Relaxed surfaces of Li2ZnSiO4 (Pmn21)

Miller indices refer to the conventional cell with roughly a = 6.2 Å, b = 5.3 Å, c = 4.9 Å. A slab's termination, or an adsorbate's site, needn't be the most stable one. Unless it was free, the lattice is the bulk crystal's, which may come from another functional.

A (010) slab (8 Li, 16 O, 4 Si and 4 Zn atoms), relaxed in r2SCAN:
32
Lattice="4.9383 0 0 0 6.0731 0 0 0 22.9972" pbc="T T F"
O 0.54 1.346 7.147
O 0.54 4.727 7.147
Li 2.403 1.499 7.19
Li 2.403 4.574 7.19
O 3.283 0 7.879
Si 4.929 0 7.884
Zn 0.007 3.037 7.936
O 2.96 3.037 8.182
O 0.492 0 9.461
Zn 2.457 0 9.698
Si 2.441 3.037 9.749
O 0.811 3.037 9.763
O 2.993 1.7 10.522
O 2.993 4.373 10.522
Li 0.01 1.507 10.597
Li 0.01 4.566 10.597
Li 2.479 1.529 12.4
Li 2.479 4.544 12.4
O 0.524 1.336 12.475
O 0.524 4.737 12.475
O 3.28 0 13.234
Si 4.91 0 13.248
Zn 4.926 3.037 13.299
O 2.961 3.037 13.536
O 0.491 0 14.815
Zn 2.476 0 15.061
O 0.814 3.037 15.118
Si 2.46 3.037 15.113
Li 4.872 1.538 15.807
Li 4.872 4.535 15.807
O 3.01 1.69 15.85
O 3.01 4.383 15.85

A (120) slab (20 Li, 40 O, 10 Si and 10 Zn atoms), relaxed in r2SCAN:
80
Lattice="4.9383 0 0 0 13.2786 0 0 0 27.1505" pbc="T T F"
Li 2.402 12.945 7.108
O 0.544 12.69 7.156
O 2.977 1.448 7.461
Zn 4.83 1.146 7.557
O 0.534 10.235 8.276
Li 2.4 10.125 8.369
O 3.275 11.785 8.35
Si 4.918 11.754 8.385
O 0.828 2.169 8.838
Si 2.483 2.144 8.877
O 3.07 3.595 9.155
Li 4.892 3.831 9.195
Li 2.412 7.303 9.648
O 0.545 7.174 9.686
Zn 4.935 9.029 9.705
O 0.471 12.456 9.801
O 2.953 9.136 9.91
Zn 2.45 12.538 10.028
O 2.954 1.129 10.11
Li 0.003 1.042 10.32
Li 2.496 4.523 10.682
O 0.534 4.738 10.761
O 3.293 6.276 10.926
Si 4.928 6.275 10.927
Si 2.436 9.781 11.341
O 0.805 9.793 11.357
O 2.984 11.321 11.477
Li 0.001 11.535 11.482
Li 2.481 1.78 11.9
O 0.516 1.632 12.064
Zn 4.932 3.53 12.208
O 2.969 3.616 12.412
O 0.503 6.893 12.365
Zn 2.468 6.979 12.574
O 2.989 8.888 12.6
Li 0.01 8.741 12.763
Li 2.478 12.248 13.128
O 0.518 12.454 13.116
O 3.28 0.709 13.294
Si 4.913 0.715 13.315
Si 2.444 4.231 13.835
O 0.81 4.237 13.856
O 2.987 5.77 14.035
Li 0.009 5.976 14.023
Li 2.479 9.484 14.388
O 0.519 9.336 14.551
Zn 4.938 11.246 14.576
O 0.499 1.329 14.739
O 2.972 11.331 14.786
Zn 2.463 1.416 14.943
O 2.986 3.314 15.086
Li 0.012 3.166 15.25
Li 2.471 6.689 15.669
O 0.515 6.904 15.674
O 3.274 8.432 15.793
Si 4.905 8.444 15.809
O 0.823 11.949 16.225
Si 2.459 11.949 16.223
O 3.003 0.208 16.39
Li 0.027 0.423 16.468
Li 2.472 3.904 16.831
O 0.484 3.817 17.041
Zn 4.919 5.686 17.122
O 0.483 9.088 17.24
O 2.94 5.768 17.35
Zn 2.466 9.195 17.445
Li 4.881 10.921 17.502
O 3.014 11.05 17.465
Li 2.423 1.115 17.955
O 0.601 1.351 17.995
Si 0.013 2.801 18.273
O 3.297 2.776 18.313
O 0.806 6.439 18.8
Si 2.449 6.47 18.765
Li 4.869 8.099 18.781
O 3.003 7.99 18.874
Zn 2.361 3.8 19.593
O 0.507 3.498 19.69
Li 4.872 5.28 20.043
O 3.013 5.535 19.994
